Relaxed crystal structures

CuGeO3 (R-3), relaxed in r2SCAN+U:
{"group": "R-3", "cell": {"a": 14.918, "c": 7.985}, "sites": [["Cu", "18f", 0.0096, 0.4103, 0.4472], ["Ge", "18f", 0.0402, 0.8205, 0.5365], ["O", "18f", 0.0102, 0.7076, 0.4242], ["O", "18f", 0.0498, 0.5491, 0.3753], ["O", "18f", 0.0741, 0.1825, 0.4002]]}

Cu3Mo2O8(OH)2 (P-1), relaxed in r2SCAN+U:
{"group": "P-1", "cell": {"a": 5.377, "b": 5.595, "c": 7.577, "alpha": 103.56, "beta": 106.25, "gamma": 97.58}, "sites": [["Cu", "1a", 0, 0, 0], ["Cu", "2i", 0.2186, 0.5851, 0.1913], ["Mo", "2i", 0.3204, 0.7784, 0.692], ["O", "2i", 0.0374, 0.7893, 0.7715], ["O", "2i", 0.1101, 0.3192, 0.9397], ["O", "2i", 0.2232, 0.7619, 0.4472], ["O", "2i", 0.4345, 0.9516, 0.1724], ["O", "2i", 0.442, 0.5066, 0.7278], ["H", "2i", 0.2343, 0.3197, 0.8679]]}

Tl2Cu3(SeO3)6 (P-1), relaxed in r2SCAN+U:
{"group": "P-1", "cell": {"a": 4.769, "b": 9.694, "c": 10.04, "alpha": 67.35, "beta": 81.8, "gamma": 78.82}, "sites": [["Tl", "2i", 0.443, 0.3157, 0.6789], ["Cu", "1a", 0, 0, 0], ["Cu", "2i", 0.2057, 0.5295, 0.0878], ["Se", "2i", 0.0891, 0.0773, 0.648], ["Se", "2i", 0.3088, 0.6461, 0.6763], ["Se", "2i", 0.3791, 0.2138, 0.0375], ["O", "2i", 0.0242, 0.9642, 0.8231], ["O", "2i", 0.0722, 0.7457, 0.3619], ["O", "2i", 0.1064, 0.3595, 0.0404], ["O", "2i", 0.128, 0.4935, 0.73], ["O", "2i", 0.2615, 0.1485, 0.9216], ["O", "2i", 0.371, 0.6977, 0.0946], ["O", "2i", 0.4248, 0.4226, 0.4233], ["O", "2i", 0.4345, 0.1068, 0.6379], ["O", "2i", 0.4772, 0.6207, 0.8237]]}
